Relaxed surfaces of BaZnBi2 (I4/mmm)

Miller indices refer to the conventional cell with roughly a = 4.7 Å, c = 24.3 Å. A slab's termination, or an adsorbate's site, needn't be the most stable one. Unless it was free, the lattice is the bulk crystal's, which may come from another functional.

A (001) slab (2 Ba, 4 Bi and 2 Zn atoms), relaxed in RPBE with the first 4 atoms held:
8
Lattice="4.7311 0 0 0 4.7311 0 0 0 25.1589" pbc="T T F"
Zn 2.366 0 11.116
Zn 0 2.366 11.116
Bi 0 0 12.829
Ba 2.366 2.366 14.332
Ba 0 0 8.473
Bi 2.366 2.366 9.307
Bi 2.366 0 17.235
Bi 0 2.366 17.235

A (001) slab (2 Ba, 4 Bi and 2 Zn atoms), relaxed in RPBE with the first 5 atoms held:
8
Lattice="4.7311 0 0 0 4.7311 0 0 0 25.1589" pbc="T T F"
Ba 0 0 7.223
Bi 2.366 2.366 8.057
Zn 2.366 0 9.866
Zn 0 2.366 9.866
Bi 0 0 11.579
Ba 2.366 2.366 13.278
Bi 2.366 0 16.17
Bi 0 2.366 16.17

A (001) slab with H added as an adsorbate (4 Ba, 8 Bi, 1 H and 4 Zn atoms), relaxed in RPBE with the first 8 atoms held:
17
Lattice="4.7311 4.7311 0 -4.7311 4.7311 0 0 0 25.1589" pbc="T T F"
Bi 0 2.366 6.674
Bi -2.366 4.731 6.674
Bi 2.366 4.731 6.674
Bi 0 7.097 6.674
Ba -2.366 2.366 9.577
Ba 2.366 2.366 9.577
Bi 0 0 11.08
Bi 0 4.731 11.08
Zn 0 2.366 12.703
Zn -2.366 4.731 12.743
Zn 2.366 4.731 12.743
Zn 0 7.097 12.776
Bi -2.226 2.366 14.501
Bi 2.226 2.366 14.501
Ba 0 4.984 15.63
Ba 0 9.21 15.63
H 0 7.097 17.055

A (001) slab with H added as an adsorbate (4 Ba, 8 Bi, 1 H and 4 Zn atoms), relaxed in RPBE with the first 10 atoms held:
17
Lattice="4.7311 4.7311 0 -4.7311 4.7311 0 0 0 25.1589" pbc="T T F"
Ba 0 0 7.223
Ba 0 4.731 7.223
Bi -2.366 2.366 8.057
Bi 2.366 2.366 8.057
Zn 0 2.366 9.866
Zn -2.366 4.731 9.866
Zn 2.366 4.731 9.866
Zn 0 7.097 9.866
Bi 0 0 11.579
Bi 0 4.731 11.579
Ba -2.309 7.097 13.259
Ba 2.309 7.097 13.259
H 0 2.366 14.25
Bi -2.366 4.731 16.043
Bi 2.366 4.731 16.043
Bi 0 2.366 16.172
Bi 0 7.097 16.453

A (001) slab with H added as an adsorbate (4 Ba, 8 Bi, 1 H and 4 Zn atoms), relaxed in RPBE with the first 8 atoms held:
17
Lattice="4.7311 4.7311 0 -4.7311 4.7311 0 0 0 25.1589" pbc="T T F"
Bi 0 2.366 6.674
Bi -2.366 4.731 6.674
Bi 2.366 4.731 6.674
Bi 0 7.097 6.674
Ba -2.366 2.366 9.577
Ba 2.366 2.366 9.577
Bi 0 0 11.08
Bi 0 4.731 11.08
Zn 0.04 2.357 12.723
Zn -2.374 4.772 12.723
Zn 2.382 4.736 12.753
Zn 0.004 7.113 12.753
Bi 2.334 2.334 14.491
Bi -2.303 2.428 14.507
Ba 0.088 4.819 15.566
Ba 4.668 4.668 15.67
H 3.576 3.576 17.518

A (001) slab (4 Ba, 8 Bi and 4 Zn atoms), relaxed in RPBE with the first 8 atoms held:
16
Lattice="4.7311 4.7311 0 -4.7311 4.7311 0 0 0 25.1589" pbc="T T F"
Bi 0 2.366 6.674
Bi -2.366 4.731 6.674
Bi 2.366 4.731 6.674
Bi 0 7.097 6.674
Ba -2.366 2.366 9.577
Ba 2.366 2.366 9.577
Bi 0 0 11.08
Bi 0 4.731 11.08
Zn 0 2.366 12.706
Zn -2.366 4.731 12.706
Zn 2.366 4.731 12.706
Zn 0 7.097 12.706
Bi -2.362 7.097 14.52
Bi 2.362 7.097 14.52
Ba 0 0.002 15.311
Ba 0 4.729 15.311
